Relaxed structures: amorphous Ta53Ba47 oxide

A learned potential made each cell by melting and quenching, and DFT then relaxed it at 0 K.

A cell of the glass, with its volume free (Ba17O62Ta18), relaxed in r2SCAN+rVV10:
97
Lattice="11.8591 0 0 0 11.8591 0 0 0 11.8591" pbc="T T T"
Ta 11.713 5.064 0.074
O 10.284 6.608 0.054
O 0.761 3.378 0.242
Ta 2.272 6.992 0.579
Ba 1.06 11.408 0.625
O 3.665 10.34 0.923
O 7.88 5.235 0.959
O 3.457 5.706 0.978
Ba 7.155 9.236 1.022
O 8.48 11.437 1.054
Ba 5.922 1.156 1.383
O 11.031 1.241 1.399
O 3.985 2.93 1.365
O 8.632 2.044 1.52
O 0.595 6.409 1.477
O 9.853 9.026 1.547
O 10.585 4.213 1.564
Ta 8.362 3.875 2.1
O 2.443 8.133 2.112
Ta 11.855 2.781 2.206
Ba 5.598 5.688 2.342
O 1.581 1.538 2.539
O 6.667 3.352 2.634
O 5.207 8.304 2.582
Ta 3.697 9.571 2.719
O 1.449 4.038 2.833
Ta 3.105 3.024 2.959
Ba 10.155 6.936 3.085
O 2.089 10.682 3.083
Ba 9.654 0.209 3.347
O 4.988 10.689 3.547
O 8.856 4.796 3.664
O 3.785 1.371 3.77
O 11.118 2.653 3.902
O 3.921 4.349 3.952
Ba 2.047 6.262 4.146
O 7.377 9.205 4.056
Ta 2.118 0.33 4.227
O 10.135 9.798 4.533
O 0.244 0.197 4.616
O 3.569 8.648 4.596
Ta 5.582 8.602 4.683
O 5.791 6.819 5
O 1.767 2.148 5.324
O 11.529 6.706 5.337
Ta 8.666 9.479 5.488
O 8.982 7.545 5.572
Ba 5.235 0.538 5.744
O 9.811 1.48 5.72
O 2.855 11.468 5.765
Ta 11.703 1.635 5.909
O 7.285 2.593 5.93
Ba 9.548 4.389 6
O 8.032 11.318 6.044
O 5.667 9.512 6.321
O 2.579 5.093 6.534
Ta 10.657 7.636 6.737
Ta 8.19 1.294 6.836
O 0.065 3.361 6.768
Ba 5.566 4.853 6.847
O 4.075 2.68 6.902
Ta 2.349 3.298 6.886
Ba 2.917 9.366 7.041
O 9.534 9.295 7.3
O 0.108 0.646 7.434
O 0.379 8.399 7.534
O 10.255 6.276 7.878
O 6.784 0.879 8.153
O 9.149 2.079 8.216
Ba 1.043 5.928 8.581
O 6.482 6.97 8.551
O 1.97 3.318 8.72
O 7.085 3.801 8.853
Ba 7.166 10.098 8.89
Ba 11.267 10.464 8.926
O 4.545 9.021 9.165
O 3.984 5.806 9.28
Ba 11.451 2.405 9.467
Ta 7.347 2.14 9.701
Ta 5.106 7.215 9.732
O 10.995 4.765 10.248
Ba 8.386 5.683 10.196
O 2.672 11.114 10.197
O 8.124 0.312 10.37
O 9.108 8.944 10.527
O 5.891 2.18 10.848
Ba 3.583 3.689 10.798
O 10.843 0.241 10.9
O 8.846 2.646 10.881
Ta 3.943 9.987 10.866
O 1.408 5.919 11.02
O 5.688 10.599 11.048
O 3.282 8.13 11.191
O 6.051 7.145 11.319
O 0.215 9.136 11.261
Ta 9.282 0.875 11.814
Ta 10.41 8.466 11.751

A cell of the glass, with its volume free (Ba17O62Ta18), relaxed in r2SCAN+rVV10:
97
Lattice="11.8227 0 0 0 11.8227 0 0 0 11.8227" pbc="T T T"
Ba 9.831 0.135 0.006
O 8.246 4.199 0.008
Ta 6.862 2.757 0.308
Ba 3.243 2.371 0.488
Ta 8.336 6.021 0.62
O 4.496 6.951 0.586
O 5.216 10.218 0.567
O 0.48 1.286 0.686
Ba 2.747 10.01 0.721
O 1.605 7.554 0.796
Ba 11.023 3.54 0.94
O 5.675 1.256 0.957
O 7.686 7.897 0.998
Ta 2.869 6.227 1.07
O 10.09 6.17 1.067
O 1.619 4.601 1.416
O 0.157 10.666 1.854
O 7.182 5.579 2.113
O 7.367 2.905 2.19
O 2.559 0.339 2.44
O 9.507 1.154 2.375
Ta 0.726 0.538 2.501
Ba 11.559 8.207 2.54
Ba 5.767 7.963 2.734
O 3.158 5.897 2.921
O 3.394 8.857 2.899
O 0.813 2.654 3.042
Ta 2.054 4.134 3.293
O 3.658 3.25 3.399
Ta 8.081 1.477 3.563
Ta 7.556 4.389 3.625
O 7.051 11.816 3.566
O 9.331 4.123 3.709
O 0.039 0.319 4.277
Ba 4.515 0.866 4.38
O 9.974 7.472 4.453
O 6.823 2.914 4.589
O 1.151 8.378 4.62
O 7.415 8.603 4.696
Ta 3.005 8.739 4.705
Ba 9.431 10.536 4.713
O 7.096 5.797 4.848
O 1.365 4.848 4.868
O 8.99 1.271 5.172
O 3.413 10.476 5.214
Ba 11.133 2.796 5.302
O 4.306 7.544 5.342
Ta 8.424 7.181 5.387
Ba 4.392 4.965 5.805
O 3.072 2.541 6.09
Ba 1.205 11.177 6.347
Ba 0.097 6.902 6.454
O 10.95 9.726 6.68
O 9.297 5.976 6.781
O 5.339 0.11 7.001
O 8.481 8.259 6.988
O 2.269 8.769 7.061
Ba 6.059 9.364 7.207
O 8.453 10.839 7.163
O 0.579 1.695 7.387
O 9.789 3.086 7.56
Ba 7.908 1.411 7.729
Ta 2.181 2.608 7.682
O 0.579 4.181 8.021
O 3.087 4.495 8.096
O 6.876 6.435 8.131
Ta 9.715 9.781 8.083
O 2.858 0.829 8.247
Ta 8.665 6.778 8.464
O 10.38 7.903 8.644
Ta 4.764 0.697 8.671
O 5.458 2.356 8.682
Ta 2.585 8.392 8.827
Ta 10.711 3.747 8.983
O 1.694 6.729 9.097
O 4.381 8.229 9.115
O 9.622 5.266 9.316
O 8.135 8.903 9.326
O 10.442 10.976 9.304
O 6.098 11.325 9.501
Ta 1.876 4.75 9.645
O 2.099 2.828 9.811
O 1.765 9.631 9.938
Ba 0.84 0.423 9.956
Ba 5.358 5.883 10.084
O 10.6 2.37 10.224
O 0.172 4.772 10.494
O 4.094 0.388 10.706
O 8.124 6.821 10.659
Ba 11.513 7.327 10.783
O 7.487 1.441 10.968
O 2.961 5.206 11.131
Ta 8.213 8.913 11.255
Ta 5.849 11.641 11.457
O 5.436 3.731 11.579
O 7.627 10.639 11.645
O 9.942 9.172 11.709

A cell of the glass, with its volume free (Ba17O62Ta18), relaxed in r2SCAN+rVV10:
97
Lattice="11.8461 0 0 0 11.8461 0 0 0 11.8461" pbc="T T T"
Ta 2.668 4.486 0.189
O 10.752 9.609 0.171
O 3.914 5.826 0.415
O 5.456 11.508 0.649
O 10.059 1.816 0.698
O 3.433 2.899 0.665
O 0.854 11.713 0.651
O 11.082 6.879 0.868
Ta 11.503 5.091 1.019
O 6.131 8.718 0.981
Ba 8.825 11.254 1.056
O 8.198 3.747 1.588
O 1.544 5.196 1.697
O 8.787 8.52 1.674
O 0.866 8.935 1.715
Ba 5.8 2.252 1.99
Ba 3.241 7.908 1.97
Ta 10.8 8.637 2.058
Ta 9.549 2.517 2.31
O 10.685 4.271 2.512
O 8.2 1.33 2.804
Ta 7.127 8.625 2.756
O 3.116 10.47 2.819
O 10.623 10.268 2.951
Ba 0.939 11.747 3.307
O 7.21 6.978 3.544
O 5.314 9.032 3.524
O 10.783 7.522 3.566
O 10.728 1.875 3.664
O 4.017 2.736 3.844
O 5.48 0.259 3.913
O 7.843 9.906 3.868
Ta 4.327 10.603 4.15
Ba 9.188 5.617 4.342
Ba 2.502 4.579 4.846
O 2.758 7.266 4.885
O 3.157 0.186 5.042
O 6.236 2.867 5.238
Ba 7.792 0.444 5.259
Ta 4.47 1.599 5.286
O 0.956 2.498 5.292
Ba 10.699 9.326 5.446
O 1.4 9.737 5.524
Ta 11.1 1.941 5.622
O 11.163 0.107 5.672
O 4.11 9.63 5.827
O 9.347 2.809 5.875
Ba 5.982 7.58 5.892
O 4.787 5.231 6.099
Ta 2.542 8.465 6.246
O 7.494 5.379 6.375
O 8.999 7.578 6.379
O 5.59 0.764 6.614
O 3.425 2.495 6.639
Ta 6.14 4.091 6.644
Ba 1.679 0.346 7.145
O 1.837 4.549 7.509
O 11.175 2.144 7.648
O 1.189 7.82 7.562
O 4.022 7.807 7.714
O 6.203 9.737 7.727
Ta 8.787 6.395 7.812
O 8.654 0.848 7.944
Ta 9.25 2.669 7.934
O 9.795 4.74 7.863
O 7.426 3.261 7.954
O 11.194 9.96 8.023
O 2.66 9.961 8.151
Ta 3.053 3.479 8.362
O 4.984 3.762 8.352
Ta 4.602 9.435 8.568
Ba 8.684 9.869 8.599
O 7.261 6.938 8.712
Ta 0.875 9.334 8.83
O 9.937 7.279 9.028
Ba 6.248 1.186 9.05
Ba 0.239 5.74 9.129
O 2.361 1.943 9.192
O 9.441 2.781 9.882
Ba 5.17 5.981 9.92
O 4.744 10.984 9.869
O 0.96 10.936 9.995
O 2.922 4.538 10.059
O 5.076 8.528 10.178
O 0.74 8.317 10.379
Ba 11.741 1.644 10.455
O 7.448 10.265 10.83
O 7.357 4.887 10.873
Ba 8.744 7.117 11.323
O 7.195 2.051 11.445
Ta 8.379 3.489 11.42
O 0.711 4.183 11.425
Ta 5.717 10.019 11.433
Ba 3.178 0.491 11.467
O 10.03 4.704 11.676
O 2.796 9.704 11.841
Ta 0.91 9.936 11.832
